Relaxed structures from a DFT study of an O vacancy near the interface of amorphous HfO2 on amorphous In3GaZn2O8

They can include metastable forms and reference structures, such as a clean host or a free molecule. Learned potentials proposed many of the starting structures, and made any amorphous part.

A reaction's end (Ga10H2Hf40In30O159Zn20, charge +2), relaxed in r2SCAN:
261
Lattice="11 0 0 0 11 0 0 0 26.6804" pbc="T T T"
O 4.329 5.724 0.342
In 1.725 9.256 0.26
O 5.061 0.006 0.529
Ga 0.848 4.083 0.74
O 3.461 8.246 0.748
In 9.627 1.835 0.927
O 10.53 5.401 0.929
Zn 5.034 1.879 1.053
O 0.392 7.8 1.143
O 6.977 5.288 1.435
Zn 6.906 7.387 1.423
O 7.438 9.625 1.471
O 8.853 7.325 1.622
In 9.625 9.384 1.788
O 0.552 2.624 1.898
O 0.714 10.218 1.92
In 1.874 0.97 2.002
In 4.861 9.488 1.958
O 1.925 5.007 2.058
In 3.654 6.486 2.123
Zn 7.218 0.415 2.191
In 8.862 5.255 2.321
O 3.548 2.195 2.4
Zn 5.891 4.098 2.443
Ga 0.724 6.45 2.398
O 9.238 0.411 2.461
O 6.353 2.24 2.545
O 9.106 3.195 2.762
O 5.391 7.593 2.783
O 3.158 10.434 2.948
O 2.111 7.313 3.313
Zn 3.013 3.785 3.373
O 4.582 5.002 3.498
O 5.839 10.67 3.53
Zn 4.354 0.902 3.737
O 10.522 5.875 3.679
In 1.573 9.243 3.683
Zn 7.724 2.381 3.944
In 10.971 3.461 3.919
O 10.275 9.097 3.901
O 0.741 1.343 4.17
O 7.89 5.625 4.234
In 10.012 0.171 4.457
In 9.262 7.377 4.649
In 5.78 6.552 4.653
O 8.055 0.655 4.945
O 1.849 3.825 4.954
O 7.3 8.036 5.015
In 6.681 9.924 5.316
O 3.643 1.486 5.394
O 9.826 3.705 5.635
O 7.078 3.057 5.671
O 3.866 6.906 5.724
O 1.859 9.252 5.738
Ga 8.073 4.628 5.822
In 1.659 1.555 6.065
In 2.612 5.301 6.268
O 4.755 9.76 6.316
O 10.784 0.216 6.444
O 6.274 5.44 6.353
Ga 3.378 8.498 6.491
O 9.913 7.992 6.569
Ga 4.29 0.488 6.802
In 7.682 1.381 6.932
Zn 5.488 3.552 6.858
Zn 0.303 9.31 6.886
O 7.534 10.311 7.227
O 5.626 1.564 7.428
O 8.795 5.381 7.396
O 3.797 4.203 7.531
O 1.006 5.721 7.528
In 10.579 4.14 7.603
O 2.761 0.502 7.805
Ga 8.915 7.154 7.798
O 0.942 2.482 7.869
O 9.081 2.389 8.045
Zn 6.235 6.057 8.131
O 2.916 8.185 8.269
In 10.562 0.886 8.421
O 7.348 7.598 8.677
O 6.327 4.058 8.811
O 0.581 9.975 8.758
Zn 1.601 6.829 8.99
In 7.01 9.713 9.126
Zn 2.233 2.01 9.305
Zn 5.485 1.32 9.42
In 2.823 9.959 9.373
O 9.829 7.119 9.493
In 4.298 4.445 9.582
O 4.958 10.415 9.62
O 7.36 0.988 9.654
In 8.007 3.305 9.697
O 10.059 4.195 9.738
O 5.226 6.384 9.833
O 4.063 2.435 9.92
H 9.292 7.866 9.882
O 9.033 9.603 10.098
O 2.637 5.657 10.25
Ga 10.848 9.279 10.29
O 10.444 1.06 10.463
O 1.097 7.919 10.615
O 2.331 0.487 10.678
Ga 9.751 5.719 10.766
In 6.897 6.995 11.014
O 1.651 2.953 11.13
O 7.979 5.24 11.168
In 3.766 7.165 11.17
O 6.541 9.018 11.157
In 8.574 0.493 11.267
O 3.427 9.133 11.52
In 10.617 2.933 11.551
Ga 5.083 10.093 11.608
O 8.489 2.655 11.677
H 8.822 7.488 11.65
In 3.598 1.921 11.947
Zn 0.961 0.421 12.019
O 4.026 4.063 12.101
In 1.996 4.759 12.107
O 10.823 5.184 12.148
O 5.436 0.868 12.228
O 10.913 9.729 12.158
O 5.387 6.73 12.575
In 1.339 8.272 12.77
Zn 8.019 4.103 12.914
In 9.077 8.748 13.011
O 10.755 1.494 13.134
O 2.597 6.574 13.114
O 8.081 10.653 13.055
Ga 4.947 5.072 13.301
O 2.506 0.936 13.488
O 5.132 9.825 13.636
O 6.361 4.049 13.797
O 10.649 7.44 13.755
O 1.174 3.897 13.931
Zn 5.849 8.042 14.025
O 7.701 7.764 14.141
Hf 6.317 0.396 14.249
O 9.166 4.533 14.395
Hf 10.919 5.552 14.377
Zn 3.321 10.342 14.354
Zn 9.733 0.654 14.678
Hf 1.113 2.011 14.731
O 2.205 8.725 14.659
O 4.277 5.285 15.018
O 5.158 1.901 15.086
O 8.025 0.451 15.406
Hf 3.109 6.996 15.394
O 0.449 10.925 15.359
Zn 8.255 6.727 15.597
O 10.383 2.394 15.664
O 4.871 7.968 15.691
Hf 5.786 3.884 15.796
O 1.438 5.91 15.796
O 2.424 2.364 16.212
O 9.958 5.936 16.231
O 5.789 10.718 16.15
O 3.057 10.708 16.276
O 7.441 2.799 16.395
Hf 9.213 3.852 16.447
O 6.92 5.441 16.384
Hf 1.31 9.723 16.693
Hf 4.306 1.172 16.86
O 7.618 7.927 17.081
Hf 5.795 8.924 17.227
Hf 7.778 0.923 17.346
O 4.607 3.388 17.342
O 2.462 7.817 17.269
O 10.768 8.272 17.372
O 0.123 4.109 17.572
Hf 0.619 6.396 17.655
O 9.47 10.684 17.663
Hf 2.012 3.312 17.913
O 9.222 2.09 18.242
O 8.613 4.659 18.218
O 5.921 1.262 18.304
Hf 7.058 6.02 18.362
O 5.279 7.381 18.44
Hf 9.022 8.807 18.355
O 4.469 9.91 18.52
O 7.209 10.033 18.522
O 1.265 10.664 18.472
O 3.336 1.855 18.669
O 2.166 5.184 18.702
O 0.874 2.14 19.119
Hf 10.467 0.567 19.241
O 5.958 4.798 19.335
Hf 5.218 2.985 19.447
Hf 10.045 3.684 19.44
Hf 3.591 8.154 19.4
O 10.666 5.872 19.499
O 8.325 7.187 19.508
O 1.481 7.724 19.744
O 9.997 9.486 20.006
Hf 2.485 0.667 20.104
Hf 5.888 10.702 20.05
O 6.813 2.416 20.496
Hf 1.517 5.781 20.643
O 4.501 1.036 20.729
O 9.808 1.948 20.706
O 8.703 4.5 20.737
O 3.612 6.568 20.655
O 2.702 9.709 20.748
O 5.062 9.034 20.909
O 0.618 0.184 21.009
O 0.478 3.992 21.035
O 4.272 3.682 21.137
Hf 9.281 6.347 21.155
Hf 0.688 9.07 21.204
O 7.317 10.652 21.397
O 2.285 1.921 21.721
O 0.094 6.978 21.881
Hf 7.479 3.463 21.987
Hf 0.302 2.141 22.087
O 8.017 7.613 22.105
Hf 4.392 5.486 22.215
O 6.406 5.189 22.387
O 2.251 5.631 22.537
Hf 3.894 9.127 22.607
Hf 4.139 2.145 22.655
Hf 8.194 9.525 22.681
O 1.952 8.558 22.832
O 10.21 9.397 22.805
O 4.186 0.025 23.123
O 8.854 5.372 23.095
O 6.181 2.348 23.256
O 8.888 2.604 23.277
O 4.793 7.36 23.28
O 4.029 4.048 23.62
O 0.599 0.669 23.729
O 0.437 3.248 23.812
Hf 7.251 6.578 23.809
Hf 1.348 6.856 23.831
O 7.26 8.639 24.28
O 8.605 10.914 24.276
Hf 9.726 4.192 24.535
O 3.213 1.836 24.566
Hf 7.509 1.703 24.689
Hf 10.506 10.243 24.695
O 6.126 0.18 24.933
O 10.922 5.904 24.911
O 3.731 9.19 24.874
O 5.746 5.784 25.009
O 2.797 6.292 25.061
Hf 4.121 0.114 25.266
Hf 1.176 1.891 25.27
O 0.582 8.495 25.25
O 8.058 3.496 25.508
O 8.391 6.269 25.518
Hf 3.869 4.303 25.592
Hf 4.475 7.37 25.601
Hf 7.28 9.873 26.074
O 10.839 0.565 26.207
O 10.608 3.132 26.192
O 9.29 9.136 26.223
O 5.314 3.135 26.333
O 2.179 3.507 26.29
Zn 6.774 4.687 26.301
Hf 10.031 7.108 26.351
O 2.382 0.313 26.516
O 6.022 8.289 26.578
O 7.905 0.957 26.671

A reaction's end (Ga10H2Hf40In30O159Zn20, charge +2), relaxed in r2SCAN:
261
Lattice="11 0 0 0 11 0 0 0 26.6804" pbc="T T T"
O 4.351 5.732 0.346
In 1.726 9.248 0.273
O 5.069 0.007 0.516
O 3.474 8.251 0.739
Ga 0.849 4.079 0.751
In 9.637 1.831 0.945
O 10.528 5.397 0.938
Zn 5.059 1.873 1.074
O 0.399 7.794 1.149
O 7.008 5.293 1.438
Zn 6.907 7.381 1.425
O 7.426 9.644 1.482
O 8.854 7.331 1.587
In 9.618 9.373 1.804
O 0.582 2.609 1.915
O 0.704 10.219 1.92
In 1.893 0.96 1.972
O 1.945 5.034 2.018
In 4.872 9.497 1.954
In 3.664 6.497 2.128
Zn 7.226 0.421 2.239
O 3.571 2.176 2.418
Zn 5.907 4.109 2.437
In 8.884 5.27 2.354
Ga 0.734 6.448 2.414
O 9.244 0.401 2.467
O 6.417 2.266 2.505
O 9.151 3.204 2.779
O 5.399 7.603 2.778
O 3.144 10.419 2.93
Zn 3.026 3.795 3.337
O 2.119 7.325 3.315
O 4.608 5.009 3.49
O 5.802 10.702 3.529
O 10.52 5.911 3.694
In 1.556 9.245 3.685
Zn 4.273 0.869 3.8
Zn 7.743 2.436 3.942
O 10.272 9.079 3.921
In 0 3.418 3.973
O 0.704 1.316 4.258
O 7.908 5.622 4.266
In 9.978 0.14 4.482
In 5.797 6.554 4.658
In 9.272 7.367 4.73
O 8.024 0.675 4.906
O 1.856 3.935 4.858
O 7.307 8.06 4.952
In 6.66 9.926 5.288
O 3.543 1.409 5.458
O 7.076 3.091 5.673
O 9.812 3.684 5.662
O 3.869 6.909 5.689
O 1.883 9.318 5.742
Ga 8.104 4.655 5.877
In 1.573 1.234 6.194
In 2.618 5.292 6.242
O 4.77 9.746 6.316
O 6.321 5.471 6.379
O 10.689 0.076 6.501
Ga 3.394 8.492 6.485
O 9.929 7.929 6.646
Zn 5.498 3.575 6.838
Ga 4.292 0.459 6.852
In 7.659 1.397 6.883
Zn 0.34 9.21 6.92
O 7.5 10.334 7.189
O 5.614 1.582 7.431
O 3.84 4.232 7.51
O 8.843 5.349 7.487
O 1.014 5.605 7.535
In 10.6 4 7.63
O 2.777 0.372 7.874
O 0.865 2.285 7.926
Ga 9.103 7.093 8.015
O 9.079 2.28 8.056
Zn 6.341 6.048 8.161
O 2.918 8.126 8.238
In 10.373 0.618 8.54
O 7.468 7.557 8.789
O 0.592 9.827 8.804
O 6.379 4.082 8.879
Zn 1.601 6.77 8.958
In 7.051 9.71 9.085
Zn 2.165 1.917 9.336
Zn 5.443 1.281 9.419
In 2.772 9.842 9.459
In 4.328 4.418 9.562
O 10.145 7.147 9.587
O 4.984 10.361 9.614
O 7.315 1.051 9.738
In 8.023 3.186 9.701
O 10.038 4.126 9.758
O 5.226 6.399 9.812
O 9.108 9.919 9.788
O 4.012 2.407 9.886
O 2.669 5.622 10.212
Ga 10.707 8.938 10.204
O 10.435 1.129 10.546
O 1.371 7.987 10.62
O 2.328 0.431 10.734
Ga 9.891 5.704 10.704
In 6.881 7.04 10.952
In 3.762 7.164 11.143
O 1.662 2.916 11.205
O 6.694 9.083 11.156
In 8.564 0.448 11.303
O 8.172 5.529 11.369
In 10.616 2.947 11.617
H 8.788 8.317 11.608
O 3.548 9.133 11.575
Ga 5.175 10.093 11.598
O 8.495 2.708 11.725
Zn 0.816 0.345 11.896
In 3.595 1.885 11.921
H 8.975 7.715 12.017
O 4.096 4.06 12.065
In 2.065 4.766 12.055
O 10.918 5.177 12.139
O 10.825 9.626 12.068
O 5.455 0.874 12.239
O 5.448 6.762 12.578
In 1.409 8.321 12.725
Zn 8.08 4.201 12.923
O 2.645 6.573 13.115
O 10.856 1.467 13.22
O 8.139 10.772 13.162
Ga 5.003 5.084 13.269
O 2.603 0.971 13.561
O 5.225 9.814 13.626
O 10.745 7.428 13.732
O 6.433 4.108 13.812
O 1.306 3.98 13.931
In 9.504 9.176 13.873
Zn 6.017 8.063 14.015
O 7.907 7.887 14.18
Hf 6.332 0.416 14.254
O 9.323 4.383 14.397
Hf 10.974 5.574 14.372
Zn 3.413 10.325 14.356
Hf 1.29 2.17 14.626
O 2.266 8.74 14.611
Zn 9.738 0.824 14.802
O 4.29 5.254 14.981
O 5.193 1.935 15.1
O 10.854 10.167 15.211
Hf 3.143 6.973 15.311
O 7.997 0.421 15.509
Zn 8.252 6.727 15.632
O 4.907 7.933 15.641
O 10.607 2.293 15.756
Hf 5.812 3.891 15.792
O 1.47 5.911 15.8
O 5.636 10.686 16.097
O 2.498 2.476 16.2
O 9.977 5.921 16.198
O 2.822 10.842 16.197
O 7.506 2.823 16.38
O 6.894 5.483 16.378
Hf 9.314 3.804 16.458
Hf 1.238 9.602 16.663
Hf 4.256 1.182 16.827
O 7.606 7.937 17.096
O 2.387 7.872 17.199
Hf 5.77 8.918 17.207
Hf 7.772 0.967 17.408
O 4.65 3.397 17.359
O 10.703 8.22 17.444
O 0.153 4.131 17.585
Hf 0.618 6.387 17.664
O 9.423 10.699 17.736
Hf 2.034 3.332 17.928
O 9.269 2.132 18.213
O 8.641 4.679 18.172
O 5.897 1.26 18.282
Hf 7.061 6.013 18.362
O 5.245 7.381 18.419
Hf 8.982 8.811 18.407
O 1.202 10.633 18.423
O 4.421 9.917 18.485
O 7.158 10.031 18.511
O 3.333 1.851 18.649
O 2.185 5.201 18.708
O 0.893 2.139 19.12
Hf 10.479 0.57 19.244
Hf 5.22 2.982 19.444
O 5.977 4.794 19.351
Hf 3.599 8.168 19.426
Hf 10.056 3.703 19.456
O 10.673 5.872 19.51
O 8.305 7.178 19.525
O 1.497 7.726 19.744
O 9.978 9.475 20.048
Hf 5.865 10.7 20.041
Hf 2.476 0.674 20.093
O 6.829 2.396 20.466
O 4.491 1.045 20.714
O 9.809 1.964 20.702
O 8.69 4.51 20.714
Hf 1.53 5.791 20.66
O 3.62 6.568 20.672
O 2.692 9.725 20.75
O 5.04 9.025 20.883
O 0.614 0.186 21.004
O 0.487 3.998 21.039
O 4.281 3.682 21.139
Hf 9.287 6.348 21.17
Hf 0.687 9.071 21.212
O 7.293 10.63 21.385
O 2.283 1.92 21.715
O 0.106 6.981 21.883
Hf 7.481 3.451 21.972
Hf 0.299 2.142 22.096
O 8.023 7.616 22.106
Hf 4.404 5.484 22.23
O 6.419 5.181 22.391
O 2.258 5.631 22.55
Hf 3.894 9.126 22.618
Hf 4.138 2.144 22.657
Hf 8.204 9.529 22.677
O 1.96 8.558 22.836
O 10.222 9.392 22.815
O 4.196 0.026 23.112
O 8.873 5.376 23.08
O 6.186 2.34 23.233
O 8.895 2.611 23.263
O 4.811 7.364 23.274
O 4.037 4.043 23.63
O 0.596 0.673 23.726
O 0.437 3.252 23.815
Hf 7.262 6.58 23.811
Hf 1.355 6.857 23.848
O 7.277 8.644 24.277
O 8.617 10.922 24.259
Hf 9.725 4.204 24.543
O 3.21 1.827 24.559
Hf 7.519 1.702 24.68
Hf 10.51 10.243 24.704
O 6.135 0.184 24.924
O 10.936 5.899 24.922
O 3.748 9.191 24.863
O 5.757 5.787 25.008
O 2.811 6.296 25.065
Hf 4.13 0.115 25.265
Hf 1.176 1.895 25.27
O 0.589 8.494 25.255
O 8.049 3.503 25.487
O 8.409 6.253 25.501
Hf 3.872 4.308 25.605
Hf 4.491 7.374 25.607
Hf 7.287 9.887 26.083
O 10.852 0.568 26.208
O 10.606 3.132 26.202
O 9.293 9.144 26.224
O 5.31 3.137 26.344
O 2.182 3.501 26.292
Zn 6.777 4.685 26.31
Hf 10.034 7.108 26.365
O 2.39 0.304 26.515
O 7.929 0.96 26.649
O 6.04 8.29 26.572

A reaction's end (Ga10H2Hf40In30O159Zn20, charge +2), relaxed in HSE06:
261
Lattice="11 0 0 0 11 0 0 0 26.6804" pbc="T T T"
O 4.333 5.796 0.339
In 1.712 9.256 0.267
O 5.035 0.052 0.542
O 3.468 8.298 0.732
Ga 0.832 4.086 0.757
In 9.653 1.831 0.941
O 10.517 5.41 0.939
Zn 5.031 1.907 1.101
O 0.399 7.806 1.135
O 7.028 5.329 1.429
Zn 6.901 7.416 1.421
O 7.435 9.669 1.463
O 8.856 7.361 1.579
In 9.607 9.399 1.794
In 1.895 0.965 1.926
O 0.581 2.603 1.91
O 0.69 10.234 1.91
O 1.934 5.062 1.997
In 4.846 9.529 1.952
In 3.655 6.541 2.119
Zn 7.208 0.45 2.209
O 3.539 2.188 2.436
Zn 5.897 4.149 2.389
In 8.884 5.295 2.361
Ga 0.723 6.465 2.403
O 9.231 0.423 2.46
O 6.418 2.304 2.507
O 9.166 3.24 2.802
O 5.38 7.643 2.77
O 3.112 10.436 2.925
Zn 3.01 3.84 3.308
O 2.108 7.359 3.284
O 4.605 5.049 3.456
O 5.779 10.729 3.518
O 10.496 5.974 3.679
In 1.531 9.261 3.666
Zn 4.231 0.878 3.805
Zn 7.73 2.469 3.945
O 10.249 9.115 3.913
In 10.986 3.426 3.996
O 0.647 1.355 4.293
O 7.902 5.652 4.275
In 9.945 0.164 4.469
In 5.78 6.577 4.648
In 9.238 7.404 4.701
O 1.839 3.997 4.822
O 8.006 0.703 4.908
O 7.278 8.097 4.913
In 6.632 9.952 5.267
O 3.496 1.387 5.472
O 7.075 3.124 5.69
O 9.813 3.749 5.68
O 3.842 6.913 5.672
O 1.848 9.312 5.72
Ga 8.093 4.69 5.89
In 1.545 1.195 6.191
In 2.604 5.297 6.237
O 4.743 9.75 6.294
O 6.316 5.527 6.378
O 10.66 0.066 6.487
Ga 3.366 8.496 6.458
O 9.872 7.913 6.629
Ga 4.266 0.451 6.855
In 7.632 1.423 6.88
Zn 5.507 3.604 6.865
Zn 0.287 9.195 6.885
O 7.458 10.364 7.163
O 5.586 1.576 7.419
O 3.842 4.279 7.51
O 8.797 5.344 7.53
O 1.02 5.588 7.54
In 10.596 4.009 7.635
O 2.752 0.341 7.876
O 0.859 2.276 7.897
Ga 9.053 7.094 8.01
O 9.053 2.28 8.059
Zn 6.309 6.076 8.171
O 2.894 8.123 8.211
In 10.38 0.649 8.502
O 7.435 7.613 8.814
O 0.516 9.808 8.779
O 6.349 4.064 8.854
Zn 1.609 6.74 8.975
In 7.043 9.766 9.061
Zn 2.164 1.899 9.325
Zn 5.434 1.298 9.414
In 2.688 9.8 9.431
In 4.32 4.421 9.556
O 10.118 7.109 9.553
O 4.995 10.342 9.614
O 7.301 1.071 9.744
In 8.025 3.254 9.7
O 10.075 4.098 9.748
O 9.038 9.916 9.825
O 4.002 2.418 9.893
O 5.273 6.394 9.86
O 2.687 5.613 10.245
Ga 10.64 8.898 10.164
O 10.492 1.127 10.497
O 1.32 7.978 10.593
O 2.35 0.392 10.715
Ga 9.851 5.677 10.688
In 6.974 6.995 10.981
O 1.666 2.912 11.17
O 8.096 5.291 11.195
In 3.795 7.116 11.178
In 8.635 0.543 11.266
O 6.541 9.091 11.27
O 3.486 9.079 11.549
In 10.647 2.934 11.628
H 8.722 7.743 11.562
Ga 4.98 10.17 11.576
O 8.526 2.665 11.71
Zn 0.837 0.316 11.889
In 3.542 1.927 11.931
H 7.163 9.554 11.933
O 10.807 9.579 12.017
O 4.063 4.052 12.093
In 2.042 4.733 12.091
O 10.885 5.166 12.121
O 5.369 0.881 12.235
O 5.459 6.727 12.561
In 1.38 8.26 12.708
Zn 8.043 4.139 12.907
O 7.916 10.467 12.858
O 10.773 1.395 13.149
O 2.635 6.543 13.093
In 9.176 8.679 13.118
Ga 4.986 5.068 13.281
O 2.554 0.929 13.504
O 10.727 7.388 13.733
O 5.152 9.831 13.657
O 6.389 4.042 13.792
O 1.199 3.843 13.894
Zn 5.871 8.034 14.033
Hf 6.298 0.403 14.231
O 7.737 7.772 14.195
O 9.216 4.489 14.391
Hf 10.965 5.494 14.358
Zn 3.328 10.327 14.36
O 2.229 8.705 14.587
Hf 1.189 1.958 14.704
Zn 9.819 0.673 14.804
O 4.315 5.283 14.996
O 5.159 1.891 15.091
O 8.053 0.424 15.292
Hf 3.113 6.982 15.352
O 0.516 10.894 15.382
Zn 8.272 6.699 15.634
O 10.458 2.388 15.671
O 4.87 7.962 15.691
Hf 5.803 3.875 15.784
O 1.473 5.85 15.77
O 2.453 2.344 16.217
O 9.996 5.913 16.203
O 5.865 10.75 16.182
O 3.108 10.676 16.294
O 7.468 2.764 16.35
Hf 9.242 3.816 16.443
O 6.929 5.421 16.393
Hf 1.358 9.692 16.733
Hf 4.323 1.179 16.873
O 7.62 7.911 17.1
O 2.413 7.8 17.191
Hf 5.797 8.914 17.23
Hf 7.767 0.887 17.287
O 4.646 3.365 17.337
O 10.766 8.259 17.38
O 0.13 4.102 17.573
Hf 0.628 6.378 17.617
O 9.458 10.679 17.637
Hf 2.012 3.306 17.903
O 9.222 2.08 18.21
O 8.636 4.659 18.193
O 5.947 1.262 18.319
Hf 7.077 6.01 18.369
Hf 9.029 8.803 18.364
O 5.299 7.387 18.455
O 4.494 9.902 18.532
O 7.214 10.024 18.518
O 1.272 10.662 18.482
O 3.349 1.871 18.676
O 2.17 5.177 18.685
O 0.884 2.137 19.109
Hf 10.467 0.573 19.225
O 5.971 4.792 19.325
Hf 10.049 3.686 19.433
Hf 5.233 2.985 19.465
O 10.695 5.892 19.484
O 8.343 7.184 19.511
Hf 3.663 8.165 19.489
O 1.552 7.748 19.771
O 10.016 9.505 19.991
Hf 5.896 10.716 20.043
Hf 2.485 0.693 20.116
O 6.818 2.425 20.517
Hf 1.538 5.794 20.63
O 4.507 1.043 20.73
O 9.819 1.957 20.682
O 8.701 4.51 20.712
O 3.643 6.53 20.66
O 2.716 9.748 20.781
O 5.056 9.032 20.922
O 0.618 0.205 20.998
O 0.475 4.006 21.021
Hf 9.307 6.343 21.15
O 4.304 3.688 21.165
Hf 0.709 9.089 21.203
O 7.318 10.628 21.385
O 2.289 1.941 21.728
O 0.116 6.993 21.866
Hf 7.487 3.489 21.997
Hf 0.299 2.158 22.083
O 8.055 7.611 22.106
Hf 4.395 5.494 22.258
O 6.414 5.212 22.398
O 2.252 5.64 22.532
Hf 3.892 9.161 22.641
Hf 4.151 2.16 22.671
Hf 8.214 9.523 22.673
O 1.959 8.573 22.837
O 10.229 9.407 22.798
O 4.212 0.056 23.137
O 8.866 5.362 23.068
O 6.196 2.365 23.263
O 8.902 2.617 23.266
O 4.784 7.386 23.28
O 0.596 0.691 23.717
O 4.036 4.053 23.653
O 0.427 3.263 23.813
Hf 7.274 6.585 23.805
Hf 1.353 6.867 23.827
O 7.286 8.643 24.269
O 8.621 10.912 24.257
Hf 9.721 4.223 24.549
O 3.211 1.838 24.577
Hf 7.541 1.704 24.672
Hf 10.523 10.256 24.689
O 10.939 5.918 24.914
O 3.745 9.221 24.86
O 6.143 0.201 24.953
O 5.76 5.823 25.009
O 2.814 6.315 25.047
O 0.595 8.512 25.248
Hf 4.133 0.137 25.282
Hf 1.171 1.919 25.254
O 8.036 3.513 25.471
O 8.428 6.246 25.484
Hf 3.845 4.358 25.619
Hf 4.492 7.406 25.599
Hf 7.312 9.894 26.068
O 10.852 0.586 26.188
O 10.595 3.143 26.205
O 9.309 9.154 26.216
O 2.162 3.525 26.288
Zn 6.777 4.705 26.301
O 5.269 3.226 26.428
Hf 10.037 7.12 26.365
O 2.376 0.305 26.514
O 7.951 0.976 26.641
O 6.037 8.328 26.561
